Relaxed structures from a DFT study of an adlayer of NH3 on Mo/Si-terminated tetragonal MoSi2(110)

They can include metastable forms and reference structures, such as a clean host or a free molecule. Learned potentials proposed many of the starting structures, and made any amorphous part.

A slab (H3Mo28NSi56), relaxed in rev-vdW-DF2 with the first 42 atoms held:
88
Lattice="12.0174 0 0 -6.0044 10.4182 0 0 0 22.5" pbc="T T F"
Si 10.746 0.245 6
Mo 8.155 0.744 6
Si 5.564 1.243 6
Si 3.021 1.733 6
Mo 0.43 2.232 6
Si 9.857 2.732 6
Si 7.314 3.222 6
Mo 4.723 3.721 6
Si 2.132 4.22 6
Si -0.411 4.71 6
Mo -3.002 5.209 6
Si 6.424 5.708 6
Si 3.881 6.198 6
Mo 1.29 6.697 6
Si -1.301 7.197 6
Si -3.844 7.686 6
Mo 5.583 8.186 6
Si 2.992 8.685 6
Si 0.449 9.175 6
Mo -2.142 9.674 6
Si -4.733 10.173 6
Mo 0 0 8.274
Si 9.426 0.499 8.274
Si 6.884 0.989 8.274
Mo 4.293 1.488 8.274
Si 1.702 1.988 8.274
Si -0.841 2.477 8.274
Mo 8.585 2.977 8.274
Si 5.994 3.476 8.274
Si 3.451 3.966 8.274
Mo 0.86 4.465 8.274
Si -1.731 4.964 8.274
Si 7.744 5.454 8.274
Mo 5.153 5.953 8.274
Si 2.562 6.452 8.274
Si 0.019 6.942 8.274
Mo -2.572 7.441 8.274
Si 6.854 7.941 8.274
Si 4.312 8.431 8.274
Mo 1.721 8.93 8.274
Si -0.871 9.429 8.274
Si -3.413 9.919 8.274
Mo 8.156 0.746 10.515
Mo 0.433 2.246 10.531
Mo 4.725 3.721 10.517
Mo 9.014 5.209 10.517
Mo 1.288 6.684 10.531
Mo 5.582 8.184 10.514
Mo -2.142 9.674 10.515
Si 10.745 0.243 10.566
Si 5.565 1.243 10.569
Si 3.024 1.733 10.568
Si 9.854 2.732 10.568
Si 7.313 3.221 10.57
Si 2.135 4.22 10.577
Si -0.414 4.71 10.577
Si 6.426 5.709 10.569
Si 3.884 6.198 10.568
Si -1.303 7.197 10.568
Si -3.844 7.687 10.569
Si 2.993 8.686 10.566
Si 0.449 9.176 10.567
Si -4.733 10.172 10.566
Mo 4.292 1.486 12.722
Mo 8.585 2.972 12.723
Mo 5.155 5.958 12.721
Mo -2.572 7.445 12.721
Mo 1.721 8.931 12.716
Mo 6.012 10.414 12.715
Si 9.402 0.498 12.828
Si 6.907 0.987 12.824
Si 1.68 1.961 12.819
Si -0.829 2.451 12.818
Si 5.972 3.478 12.833
Si 3.493 3.964 12.818
Mo 0.86 4.462 12.784
Si -1.772 4.968 12.817
Si 7.767 5.452 12.832
Si 2.55 6.476 12.818
Si 0.041 6.966 12.819
Si 6.832 7.942 12.823
Si 4.336 8.43 12.827
Si -0.894 9.431 12.828
Si -3.39 9.917 12.827
N 0.858 4.467 15.109
H 1.564 3.827 15.484
H -0.048 4.177 15.486
H 1.062 5.404 15.469

A slab (H12Mo28N4Si56), relaxed in rev-vdW-DF2 with the first 42 atoms held:
100
Lattice="12.0174 0 0 -6.0044 10.4182 0 0 0 22.5" pbc="T T F"
Si 10.746 0.245 6
Mo 8.155 0.744 6
Si 5.564 1.243 6
Si 3.021 1.733 6
Mo 0.43 2.232 6
Si 9.857 2.732 6
Si 7.314 3.222 6
Mo 4.723 3.721 6
Si 2.132 4.22 6
Si -0.411 4.71 6
Mo -3.002 5.209 6
Si 6.424 5.708 6
Si 3.881 6.198 6
Mo 1.29 6.697 6
Si -1.301 7.197 6
Si -3.844 7.686 6
Mo 5.583 8.186 6
Si 2.992 8.685 6
Si 0.449 9.175 6
Mo -2.142 9.674 6
Si -4.733 10.173 6
Mo 0 0 8.274
Si 9.426 0.499 8.274
Si 6.884 0.989 8.274
Mo 4.293 1.488 8.274
Si 1.702 1.988 8.274
Si -0.841 2.477 8.274
Mo 8.585 2.977 8.274
Si 5.994 3.476 8.274
Si 3.451 3.966 8.274
Mo 0.86 4.465 8.274
Si -1.731 4.964 8.274
Si 7.744 5.454 8.274
Mo 5.153 5.953 8.274
Si 2.562 6.452 8.274
Si 0.019 6.942 8.274
Mo -2.572 7.441 8.274
Si 6.854 7.941 8.274
Si 4.312 8.431 8.274
Mo 1.721 8.93 8.274
Si -0.871 9.429 8.274
Si -3.413 9.919 8.274
Mo 8.159 0.759 10.523
Mo 0.435 2.247 10.525
Mo 4.723 3.721 10.546
Mo 9.01 5.194 10.525
Mo 1.286 6.682 10.523
Mo 5.58 8.172 10.518
Mo -2.139 9.688 10.518
Si 10.748 0.244 10.566
Si 5.567 1.242 10.572
Si 3.019 1.733 10.574
Si 9.86 2.731 10.571
Si 7.312 3.222 10.573
Si 2.134 4.22 10.574
Si -0.415 4.71 10.571
Si 6.427 5.708 10.574
Si 3.878 6.2 10.572
Si -1.302 7.198 10.566
Si -3.84 7.686 10.561
Si 2.989 8.685 10.562
Si 0.452 9.175 10.562
Si -4.736 10.173 10.561
Mo -2.572 7.452 12.719
Mo 1.721 8.93 12.715
Mo 6.013 10.407 12.719
Si 9.405 0.475 12.825
Si 6.911 0.961 12.816
Mo 4.29 1.474 12.775
Si 1.665 1.968 12.82
Si -0.812 2.451 12.809
Mo 8.589 2.969 12.768
Si 5.971 3.477 12.818
Si 3.474 3.965 12.819
Mo 0.856 4.472 12.768
Si -1.76 4.991 12.808
Si 7.781 5.473 12.82
Mo 5.155 5.967 12.774
Si 2.534 6.481 12.816
Si 0.041 6.967 12.825
Si 6.848 7.969 12.803
Si 4.329 8.461 12.806
Si -0.888 9.398 12.806
Si -3.407 9.89 12.803
N 4.228 1.27 15.103
N 8.648 2.935 15.1
N 0.795 4.509 15.1
N 5.222 6.17 15.103
H 4.953 0.622 15.427
H 3.323 0.895 15.408
H 9.441 2.374 15.427
H -0.017 5.044 15.424
H 6.137 6.517 15.409
H 4.516 6.84 15.426
H 7.797 2.519 15.49
H 0.727 3.555 15.467
H 8.747 3.888 15.464
H 1.63 4.956 15.489
H 4.373 2.177 15.553
H 5.048 5.268 15.553

A slab (H12Mo28N4Si56), relaxed in rev-vdW-DF2 with the first 42 atoms held:
100
Lattice="12.0174 0 0 -6.0044 10.4182 0 0 0 22.5" pbc="T T F"
Si 10.746 0.245 6
Mo 8.155 0.744 6
Si 5.564 1.243 6
Si 3.021 1.733 6
Mo 0.43 2.232 6
Si 9.857 2.732 6
Si 7.314 3.222 6
Mo 4.723 3.721 6
Si 2.132 4.22 6
Si -0.411 4.71 6
Mo -3.002 5.209 6
Si 6.424 5.708 6
Si 3.881 6.198 6
Mo 1.29 6.697 6
Si -1.301 7.197 6
Si -3.844 7.686 6
Mo 5.583 8.186 6
Si 2.992 8.685 6
Si 0.449 9.175 6
Mo -2.142 9.674 6
Si -4.733 10.173 6
Mo 0 0 8.274
Si 9.426 0.499 8.274
Si 6.884 0.989 8.274
Mo 4.293 1.488 8.274
Si 1.702 1.988 8.274
Si -0.841 2.477 8.274
Mo 8.585 2.977 8.274
Si 5.994 3.476 8.274
Si 3.451 3.966 8.274
Mo 0.86 4.465 8.274
Si -1.731 4.964 8.274
Si 7.744 5.454 8.274
Mo 5.153 5.953 8.274
Si 2.562 6.452 8.274
Si 0.019 6.942 8.274
Mo -2.572 7.441 8.274
Si 6.854 7.941 8.274
Si 4.312 8.431 8.274
Mo 1.721 8.93 8.274
Si -0.871 9.429 8.274
Si -3.413 9.919 8.274
Mo 8.156 0.756 10.522
Mo 0.43 2.22 10.522
Mo 4.725 3.736 10.523
Mo -3.001 5.21 10.542
Mo 1.29 6.697 10.51
Mo 5.582 8.184 10.542
Mo -2.145 9.659 10.523
Si 10.744 0.246 10.568
Si 5.561 1.245 10.563
Si 3.024 1.731 10.563
Si 9.859 2.73 10.568
Si 7.309 3.223 10.572
Si 2.13 4.22 10.565
Si -0.407 4.709 10.567
Si 6.425 5.707 10.571
Si 3.877 6.198 10.571
Si -1.296 7.197 10.571
Si -3.845 7.688 10.571
Si 2.988 8.686 10.567
Si 0.45 9.175 10.565
Si -4.729 10.172 10.571
Mo 4.293 1.488 12.719
Mo 0.859 4.458 12.724
Mo 1.721 8.937 12.724
Si 9.394 0.478 12.801
Si 6.892 0.97 12.817
Si 1.693 2.006 12.817
Si -0.808 2.499 12.801
Mo 8.586 2.978 12.767
Si 5.953 3.454 12.815
Si 3.454 3.936 12.811
Si -1.735 4.961 12.818
Si 7.768 5.456 12.816
Mo 5.142 5.955 12.772
Si 2.521 6.456 12.81
Si 0.06 6.939 12.81
Mo -2.561 7.44 12.772
Si 6.83 7.939 12.816
Si 4.316 8.434 12.818
Si -0.873 9.459 12.811
Si -3.372 9.94 12.815
Mo 6.012 10.416 12.767
N 0.016 0.118 15.099
N 8.57 2.861 15.098
N 4.969 5.863 15.102
N -2.39 7.53 15.103
H 0.137 1.095 15.388
H 8.433 1.886 15.389
H 4.836 4.889 15.397
H 4.155 6.402 15.418
H -1.591 6.973 15.42
H -2.235 8.501 15.396
H 9.45 3.205 15.494
H 7.805 3.416 15.491
H -5.213 9.994 15.491
H 5.155 10.178 15.495
H 5.797 6.24 15.571
H -3.228 7.175 15.57

A slab (H12Mo28N4Si56), relaxed in rev-vdW-DF2 with the first 42 atoms held:
100
Lattice="12.0174 0 0 -6.0044 10.4182 0 0 0 22.5" pbc="T T F"
Si 10.746 0.245 6
Mo 8.155 0.744 6
Si 5.564 1.243 6
Si 3.021 1.733 6
Mo 0.43 2.232 6
Si 9.857 2.732 6
Si 7.314 3.222 6
Mo 4.723 3.721 6
Si 2.132 4.22 6
Si -0.411 4.71 6
Mo -3.002 5.209 6
Si 6.424 5.708 6
Si 3.881 6.198 6
Mo 1.29 6.697 6
Si -1.301 7.197 6
Si -3.844 7.686 6
Mo 5.583 8.186 6
Si 2.992 8.685 6
Si 0.449 9.175 6
Mo -2.142 9.674 6
Si -4.733 10.173 6
Mo 0 0 8.274
Si 9.426 0.499 8.274
Si 6.884 0.989 8.274
Mo 4.293 1.488 8.274
Si 1.702 1.988 8.274
Si -0.841 2.477 8.274
Mo 8.585 2.977 8.274
Si 5.994 3.476 8.274
Si 3.451 3.966 8.274
Mo 0.86 4.465 8.274
Si -1.731 4.964 8.274
Si 7.744 5.454 8.274
Mo 5.153 5.953 8.274
Si 2.562 6.452 8.274
Si 0.019 6.942 8.274
Mo -2.572 7.441 8.274
Si 6.854 7.941 8.274
Si 4.312 8.431 8.274
Mo 1.721 8.93 8.274
Si -0.871 9.429 8.274
Si -3.413 9.919 8.274
Mo 8.158 0.758 10.518
Mo 0.434 2.248 10.523
Mo 4.727 3.735 10.525
Mo -3.002 5.209 10.546
Mo 1.286 6.683 10.525
Mo 5.579 8.17 10.523
Mo -2.145 9.66 10.518
Si 10.749 0.245 10.562
Si 5.561 1.243 10.561
Si 3.023 1.732 10.566
Si 9.86 2.73 10.572
Si 7.311 3.221 10.574
Si 2.135 4.219 10.571
Si -0.413 4.71 10.573
Si 6.426 5.708 10.573
Si 3.878 6.199 10.571
Si -1.298 7.197 10.574
Si -3.847 7.688 10.572
Si 2.99 8.686 10.566
Si 0.452 9.175 10.561
Si -4.735 10.173 10.562
Mo 0 0 12.715
Mo 4.292 1.477 12.719
Mo 1.721 8.94 12.719
Si 9.409 0.468 12.806
Si 6.89 0.96 12.803
Si 1.68 1.963 12.824
Si -0.813 2.449 12.816
Mo 8.583 2.962 12.775
Si 5.957 3.457 12.821
Si 3.48 3.939 12.809
Mo 0.865 4.458 12.768
Si -1.754 4.965 12.818
Si 7.767 5.453 12.819
Mo 5.149 5.961 12.768
Si 2.533 6.479 12.808
Si 0.056 6.961 12.82
Mo -2.57 7.455 12.774
Si 6.827 7.969 12.816
Si 4.333 8.455 12.825
Si -0.877 9.457 12.803
Si -3.396 9.949 12.806
N 8.52 2.756 15.103
N 0.918 4.428 15.1
N 5.092 5.995 15.1
N -2.497 7.657 15.103
H 9.251 2.113 15.427
H 7.618 2.374 15.407
H 1.689 3.84 15.431
H 4.304 6.563 15.428
H -1.574 7.984 15.407
H -3.189 8.34 15.428
H 0.051 4.045 15.489
H 4.984 5.042 15.464
H 1.05 5.378 15.46
H 5.946 6.404 15.49
H 8.659 3.664 15.555
H -2.688 6.757 15.553

A slab (H12Mo28N4Si56), relaxed in rev-vdW-DF2 with the first 42 atoms held:
100
Lattice="12.0174 0 0 -6.0044 10.4182 0 0 0 22.5" pbc="T T F"
Si 10.746 0.245 6
Mo 8.155 0.744 6
Si 5.564 1.243 6
Si 3.021 1.733 6
Mo 0.43 2.232 6
Si 9.857 2.732 6
Si 7.314 3.222 6
Mo 4.723 3.721 6
Si 2.132 4.22 6
Si -0.411 4.71 6
Mo -3.002 5.209 6
Si 6.424 5.708 6
Si 3.881 6.198 6
Mo 1.29 6.697 6
Si -1.301 7.197 6
Si -3.844 7.686 6
Mo 5.583 8.186 6
Si 2.992 8.685 6
Si 0.449 9.175 6
Mo -2.142 9.674 6
Si -4.733 10.173 6
Mo 0 0 8.274
Si 9.426 0.499 8.274
Si 6.884 0.989 8.274
Mo 4.293 1.488 8.274
Si 1.702 1.988 8.274
Si -0.841 2.477 8.274
Mo 8.585 2.977 8.274
Si 5.994 3.476 8.274
Si 3.451 3.966 8.274
Mo 0.86 4.465 8.274
Si -1.731 4.964 8.274
Si 7.744 5.454 8.274
Mo 5.153 5.953 8.274
Si 2.562 6.452 8.274
Si 0.019 6.942 8.274
Mo -2.572 7.441 8.274
Si 6.854 7.941 8.274
Si 4.312 8.431 8.274
Mo 1.721 8.93 8.274
Si -0.871 9.429 8.274
Si -3.413 9.919 8.274
Mo 8.16 0.759 10.525
Mo 0.43 2.232 10.546
Mo 4.718 3.706 10.525
Mo 9.011 5.194 10.523
Mo 1.288 6.684 10.518
Mo 5.586 8.199 10.518
Mo -2.138 9.689 10.523
Si 10.744 0.245 10.574
Si 5.567 1.243 10.571
Si 3.019 1.733 10.573
Si 9.859 2.732 10.573
Si 7.31 3.222 10.571
Si 2.134 4.22 10.574
Si -0.414 4.711 10.572
Si 6.423 5.71 10.566
Si 3.885 6.198 10.561
Si -1.303 7.197 10.562
Si -3.841 7.686 10.562
Si 2.989 8.685 10.561
Si 0.451 9.173 10.566
Si -4.73 10.172 10.572
Mo 5.153 5.964 12.719
Mo -2.572 7.441 12.715
Mo 1.721 8.919 12.719
Si 9.39 0.48 12.82
Si 6.913 0.963 12.808
Mo 4.297 1.481 12.768
Si 1.678 1.988 12.819
Si -0.818 2.477 12.818
Mo 8.581 2.984 12.768
Si 5.965 3.502 12.809
Si 3.488 3.985 12.821
Mo 0.862 4.479 12.775
Si -1.759 4.992 12.816
Si 7.765 5.478 12.825
Si 2.556 6.481 12.803
Si 0.037 6.973 12.806
Si 6.837 7.91 12.806
Si 4.318 8.402 12.803
Si -0.892 9.405 12.825
Si -3.386 9.891 12.816
Mo 6.011 10.404 12.774
N 4.357 1.445 15.1
N 8.522 3.018 15.1
N 0.924 4.684 15.103
N 5.943 10.202 15.103
H 5.16 0.897 15.426
H 7.728 3.579 15.427
H 1.826 5.067 15.408
H 0.193 5.326 15.428
H -5.367 9.534 15.428
H 5.028 9.853 15.408
H 3.514 1.013 15.49
H 8.423 2.065 15.464
H 4.441 2.399 15.466
H 9.372 3.435 15.49
H 0.101 0.687 15.553
H 0.786 3.776 15.554

A slab (H21Mo28N7Si56), relaxed in rev-vdW-DF2 with the first 42 atoms held:
112
Lattice="12.0174 0 0 -6.0044 10.4182 0 0 0 22.5" pbc="T T F"
Si 10.746 0.245 6
Mo 8.155 0.744 6
Si 5.564 1.243 6
Si 3.021 1.733 6
Mo 0.43 2.232 6
Si 9.857 2.732 6
Si 7.314 3.222 6
Mo 4.723 3.721 6
Si 2.132 4.22 6
Si -0.411 4.71 6
Mo -3.002 5.209 6
Si 6.424 5.708 6
Si 3.881 6.198 6
Mo 1.29 6.697 6
Si -1.301 7.197 6
Si -3.844 7.686 6
Mo 5.583 8.186 6
Si 2.992 8.685 6
Si 0.449 9.175 6
Mo -2.142 9.674 6
Si -4.733 10.173 6
Mo 0 0 8.274
Si 9.426 0.499 8.274
Si 6.884 0.989 8.274
Mo 4.293 1.488 8.274
Si 1.702 1.988 8.274
Si -0.841 2.477 8.274
Mo 8.585 2.977 8.274
Si 5.994 3.476 8.274
Si 3.451 3.966 8.274
Mo 0.86 4.465 8.274
Si -1.731 4.964 8.274
Si 7.744 5.454 8.274
Mo 5.153 5.953 8.274
Si 2.562 6.452 8.274
Si 0.019 6.942 8.274
Mo -2.572 7.441 8.274
Si 6.854 7.941 8.274
Si 4.312 8.431 8.274
Mo 1.721 8.93 8.274
Si -0.871 9.429 8.274
Si -3.413 9.919 8.274
Mo 8.155 0.744 10.536
Mo 0.43 2.232 10.536
Mo 4.723 3.72 10.536
Mo -3.002 5.209 10.536
Mo 1.29 6.697 10.536
Mo 5.583 8.185 10.536
Mo -2.142 9.674 10.536
Si 10.745 0.245 10.565
Si 5.565 1.242 10.565
Si 3.02 1.733 10.565
Si 9.858 2.731 10.565
Si 7.312 3.221 10.565
Si 2.133 4.219 10.565
Si -0.413 4.709 10.565
Si 6.425 5.707 10.565
Si 3.88 6.198 10.565
Si -1.3 7.196 10.565
Si -3.845 7.686 10.565
Si 2.993 8.684 10.565
Si 0.448 9.174 10.565
Si -4.732 10.172 10.565
Si 9.405 0.495 12.801
Si 6.904 0.984 12.801
Mo 4.292 1.483 12.767
Si 1.68 1.984 12.801
Si -0.821 2.472 12.801
Mo 8.584 2.972 12.767
Si 5.973 3.472 12.801
Si 3.471 3.961 12.801
Mo 0.859 4.46 12.767
Si -1.752 4.96 12.801
Si 7.764 5.449 12.801
Mo 5.152 5.948 12.767
Si 2.54 6.448 12.801
Si 0.039 6.938 12.801
Mo -2.573 7.437 12.767
Si 6.832 7.937 12.801
Si 4.331 8.426 12.801
Mo 1.719 8.925 12.767
Si -0.892 9.425 12.801
Si -3.393 9.914 12.801
Mo 6.012 10.413 12.767
N 4.293 1.474 15.119
N 8.585 2.963 15.119
N 0.857 4.451 15.119
N 5.15 5.939 15.119
N -2.577 7.428 15.119
N 1.717 8.915 15.119
N 6.011 10.405 15.119
H 0.181 0.932 15.476
H 5.036 0.869 15.489
H 3.402 1.133 15.497
H 4.45 2.425 15.476
H 9.326 2.356 15.49
H 7.692 2.624 15.496
H 1.583 3.827 15.49
H 8.743 3.913 15.476
H -0.044 4.133 15.495
H 5.878 5.317 15.49
H 1.037 5.397 15.476
H 4.25 5.617 15.495
H -1.874 6.779 15.49
H 5.326 6.886 15.477
H -3.489 7.142 15.495
H 2.429 8.274 15.489
H -2.365 8.368 15.476
H 0.809 8.616 15.495
H -5.282 9.778 15.49
H 1.918 9.857 15.477
H 5.109 10.09 15.496

A slab (H21Mo28N7Si56), relaxed in rev-vdW-DF2 with the first 42 atoms held:
112
Lattice="12.0174 0 0 -6.0044 10.4182 0 0 0 22.5" pbc="T T F"
Si 10.746 0.245 6
Mo 8.155 0.744 6
Si 5.564 1.243 6
Si 3.021 1.733 6
Mo 0.43 2.232 6
Si 9.857 2.732 6
Si 7.314 3.222 6
Mo 4.723 3.721 6
Si 2.132 4.22 6
Si -0.411 4.71 6
Mo -3.002 5.209 6
Si 6.424 5.708 6
Si 3.881 6.198 6
Mo 1.29 6.697 6
Si -1.301 7.197 6
Si -3.844 7.686 6
Mo 5.583 8.186 6
Si 2.992 8.685 6
Si 0.449 9.175 6
Mo -2.142 9.674 6
Si -4.733 10.173 6
Mo 0 0 8.274
Si 9.426 0.499 8.274
Si 6.884 0.989 8.274
Mo 4.293 1.488 8.274
Si 1.702 1.988 8.274
Si -0.841 2.477 8.274
Mo 8.585 2.977 8.274
Si 5.994 3.476 8.274
Si 3.451 3.966 8.274
Mo 0.86 4.465 8.274
Si -1.731 4.964 8.274
Si 7.744 5.454 8.274
Mo 5.153 5.953 8.274
Si 2.562 6.452 8.274
Si 0.019 6.942 8.274
Mo -2.572 7.441 8.274
Si 6.854 7.941 8.274
Si 4.312 8.431 8.274
Mo 1.721 8.93 8.274
Si -0.871 9.429 8.274
Si -3.413 9.919 8.274
Mo 8.155 0.744 10.536
Mo 0.43 2.232 10.536
Mo 4.723 3.72 10.536
Mo -3.002 5.209 10.536
Mo 1.29 6.697 10.536
Mo 5.583 8.185 10.536
Mo -2.142 9.674 10.536
Si 10.745 0.245 10.565
Si 5.565 1.243 10.565
Si 3.02 1.733 10.565
Si 9.858 2.731 10.565
Si 7.312 3.221 10.565
Si 2.133 4.219 10.565
Si -0.412 4.709 10.565
Si 6.425 5.707 10.565
Si 3.88 6.198 10.565
Si -1.299 7.196 10.565
Si -3.845 7.686 10.565
Si 2.993 8.684 10.565
Si 0.448 9.174 10.565
Si -4.732 10.172 10.565
Si 9.404 0.495 12.802
Si 6.903 0.984 12.801
Mo 4.291 1.483 12.767
Si 1.68 1.984 12.802
Si -0.822 2.473 12.801
Mo 8.584 2.972 12.767
Si 5.972 3.472 12.801
Si 3.471 3.961 12.801
Mo 0.859 4.46 12.767
Si -1.753 4.96 12.802
Si 7.764 5.449 12.801
Mo 5.151 5.948 12.767
Si 2.54 6.449 12.802
Si 0.039 6.938 12.801
Mo -2.573 7.437 12.767
Si 6.832 7.937 12.801
Si 4.331 8.426 12.801
Mo 1.719 8.925 12.767
Si -0.893 9.425 12.801
Si -3.394 9.914 12.801
Mo 6.012 10.413 12.767
N 4.286 1.478 15.119
N 8.578 2.967 15.119
N 0.852 4.455 15.119
N 5.15 5.942 15.119
N -2.579 7.433 15.119
N 1.711 8.92 15.119
N 6.004 10.408 15.119
H 5.006 0.849 15.493
H 0.19 0.933 15.474
H 3.382 1.168 15.495
H 9.285 2.324 15.493
H 4.473 2.424 15.474
H 7.667 2.676 15.495
H 1.563 3.815 15.493
H 8.783 3.909 15.474
H -0.057 4.158 15.494
H 1.052 5.398 15.474
H 5.903 5.351 15.491
H 4.263 5.585 15.496
H -1.86 6.802 15.493
H 5.288 6.895 15.475
H -3.484 7.125 15.495
H 2.414 8.272 15.493
H -2.39 8.379 15.473
H 0.799 8.634 15.493
H -5.301 9.769 15.493
H 1.922 9.861 15.474
H 5.096 10.11 15.493

A slab (H24Mo28N8Si56), relaxed in rev-vdW-DF2 with the first 42 atoms held:
116
Lattice="12.0174 0 0 -6.0044 10.4182 0 0 0 22.5" pbc="T T F"
Si 10.746 0.245 6
Mo 8.155 0.744 6
Si 5.564 1.243 6
Si 3.021 1.733 6
Mo 0.43 2.232 6
Si 9.857 2.732 6
Si 7.314 3.222 6
Mo 4.723 3.721 6
Si 2.132 4.22 6
Si -0.411 4.71 6
Mo -3.002 5.209 6
Si 6.424 5.708 6
Si 3.881 6.198 6
Mo 1.29 6.697 6
Si -1.301 7.197 6
Si -3.844 7.686 6
Mo 5.583 8.186 6
Si 2.992 8.685 6
Si 0.449 9.175 6
Mo -2.142 9.674 6
Si -4.733 10.173 6
Mo 0 0 8.274
Si 9.426 0.499 8.274
Si 6.884 0.989 8.274
Mo 4.293 1.488 8.274
Si 1.702 1.988 8.274
Si -0.841 2.477 8.274
Mo 8.585 2.977 8.274
Si 5.994 3.476 8.274
Si 3.451 3.966 8.274
Mo 0.86 4.465 8.274
Si -1.731 4.964 8.274
Si 7.744 5.454 8.274
Mo 5.153 5.953 8.274
Si 2.562 6.452 8.274
Si 0.019 6.942 8.274
Mo -2.572 7.441 8.274
Si 6.854 7.941 8.274
Si 4.312 8.431 8.274
Mo 1.721 8.93 8.274
Si -0.871 9.429 8.274
Si -3.413 9.919 8.274
Mo 8.146 0.747 10.531
Mo 0.426 2.233 10.541
Mo 4.719 3.723 10.533
Mo -3.002 5.214 10.527
Mo 1.29 6.692 10.528
Mo 5.579 8.185 10.543
Mo -2.141 9.673 10.53
Si 10.735 0.248 10.585
Si 5.573 1.244 10.572
Si 3.022 1.734 10.56
Si 9.851 2.719 10.579
Si 7.316 3.219 10.562
Si 2.13 4.22 10.562
Si -0.414 4.702 10.559
Si 6.422 5.707 10.559
Si 3.88 6.204 10.563
Si -1.298 7.196 10.557
Si -3.842 7.687 10.56
Si 2.992 8.698 10.577
Si 0.454 9.178 10.564
Si -4.737 10.175 10.56
Si 6.937 0.984 12.838
Mo 4.297 1.494 12.765
Si 1.694 1.993 12.788
Si -0.834 2.45 12.826
Mo 8.574 2.994 12.766
Si 5.978 3.481 12.783
Si 3.478 3.97 12.793
Mo 0.86 4.467 12.766
Si -1.747 4.956 12.783
Si 7.758 5.469 12.769
Mo 5.152 5.957 12.768
Si 2.536 6.45 12.787
Si 0.028 6.928 12.771
Mo -2.566 7.434 12.765
Si 6.836 7.936 12.788
Si 4.327 8.461 12.822
Mo 1.708 8.916 12.766
Si -0.88 9.435 12.784
Si -3.364 9.916 12.773
Mo -5.964 10.413 12.764
Si 9.423 0.499 13.041
N 9.558 0.474 15.143
N 4.357 1.511 15.114
N 8.484 3.324 15.124
N 0.884 4.428 15.118
N 5.106 5.96 15.12
N -2.589 7.433 15.124
N 1.444 8.699 15.12
N -5.516 10.307 15.112
H 8.13 4.282 15.249
H 0.781 7.923 15.248
H -4.503 10.131 15.179
H 4.091 0.592 15.489
H 10.213 1.204 15.465
H 5.304 1.723 15.457
H 3.721 2.213 15.51
H 0.544 3.519 15.458
H 1.829 4.574 15.495
H 5.211 5.007 15.488
H 0.281 5.159 15.516
H 4.215 6.333 15.47
H 5.855 6.544 15.515
H -2.109 6.605 15.5
H -3.548 7.421 15.495
H -2.123 8.269 15.499
H 3.896 9.977 15.471
H 8.632 0.652 15.558
H 0.317 0.76 15.636
H 7.841 2.696 15.628
H 9.399 3.295 15.597
H 2.29 8.44 15.648
H 1.028 9.529 15.567
H 6.044 9.527 15.607

A slab (H27Mo28N9Si56), relaxed in rev-vdW-DF2 with the first 42 atoms held:
120
Lattice="12.0174 0 0 -6.0044 10.4182 0 0 0 22.5" pbc="T T F"
Si 10.746 0.245 6
Mo 8.155 0.744 6
Si 5.564 1.243 6
Si 3.021 1.733 6
Mo 0.43 2.232 6
Si 9.857 2.732 6
Si 7.314 3.222 6
Mo 4.723 3.721 6
Si 2.132 4.22 6
Si -0.411 4.71 6
Mo -3.002 5.209 6
Si 6.424 5.708 6
Si 3.881 6.198 6
Mo 1.29 6.697 6
Si -1.301 7.197 6
Si -3.844 7.686 6
Mo 5.583 8.186 6
Si 2.992 8.685 6
Si 0.449 9.175 6
Mo -2.142 9.674 6
Si -4.733 10.173 6
Mo 0 0 8.274
Si 9.426 0.499 8.274
Si 6.884 0.989 8.274
Mo 4.293 1.488 8.274
Si 1.702 1.988 8.274
Si -0.841 2.477 8.274
Mo 8.585 2.977 8.274
Si 5.994 3.476 8.274
Si 3.451 3.966 8.274
Mo 0.86 4.465 8.274
Si -1.731 4.964 8.274
Si 7.744 5.454 8.274
Mo 5.153 5.953 8.274
Si 2.562 6.452 8.274
Si 0.019 6.942 8.274
Mo -2.572 7.441 8.274
Si 6.854 7.941 8.274
Si 4.312 8.431 8.274
Mo 1.721 8.93 8.274
Si -0.871 9.429 8.274
Si -3.413 9.919 8.274
Mo 8.157 0.739 10.522
Mo 0.426 2.232 10.529
Mo 4.723 3.72 10.545
Mo -2.998 5.21 10.53
Mo 1.288 6.703 10.522
Mo 5.585 8.18 10.534
Mo -2.145 9.68 10.532
Si 10.755 0.248 10.558
Si 5.563 1.252 10.555
Si 3.012 1.735 10.582
Si 9.863 2.736 10.57
Si 7.322 3.235 10.573
Si 2.123 4.206 10.572
Si -0.418 4.706 10.569
Si 6.433 5.706 10.584
Si 3.883 6.19 10.555
Si -1.31 7.194 10.559
Si -3.844 7.68 10.574
Si 2.992 8.683 10.553
Si 0.448 9.177 10.551
Si -4.732 10.18 10.575
Si 9.422 0.486 12.755
Si 6.93 0.994 12.759
Mo 4.336 1.483 12.762
Si -0.791 2.463 12.817
Mo 8.604 2.962 12.765
Si 6.003 3.51 12.806
Si 3.443 3.93 12.805
Mo 0.842 4.478 12.763
Si -1.78 4.978 12.817
Mo 5.109 5.958 12.763
Si 2.515 6.448 12.755
Si 0.023 6.953 12.758
Mo -2.562 7.464 12.768
Si 6.84 7.902 12.803
Si 4.323 8.42 12.76
Mo 1.719 8.929 12.762
Si -0.876 9.44 12.756
Si -3.395 9.957 12.804
Mo 6.005 10.398 12.767
Si 1.693 1.986 13.036
Si 7.754 5.455 13.037
N 4.78 1.426 15.111
N 1.836 1.967 15.136
N 8.782 2.677 15.121
N 0.673 4.764 15.119
N 7.61 5.478 15.137
N 4.658 5.995 15.116
N -2.35 7.712 15.123
N 1.759 8.919 15.127
N 5.819 10.139 15.12
H 5.785 1.21 15.178
H 9.103 1.708 15.245
H 0.367 5.739 15.241
H 3.651 6.203 15.183
H -1.662 8.466 15.256
H 5.147 9.37 15.253
H 2.174 1.051 15.466
H 2.497 2.692 15.451
H 6.949 4.753 15.456
H 7.27 6.396 15.462
H 1.075 8.257 15.517
H 2.683 8.647 15.488
H 1.55 9.851 15.508
H 11.452 0.535 15.632
H 0.915 2.151 15.559
H 4.658 2.334 15.587
H 9.49 3.284 15.561
H -0.048 4.17 15.557
H 4.785 5.083 15.582
H 8.53 5.297 15.563
H -1.991 6.886 15.624
H -3.207 8.028 15.604
H -5.332 9.836 15.59
H 4.298 0.7 15.662
H 7.911 2.758 15.665
H 1.539 4.668 15.669
H 5.135 6.718 15.674
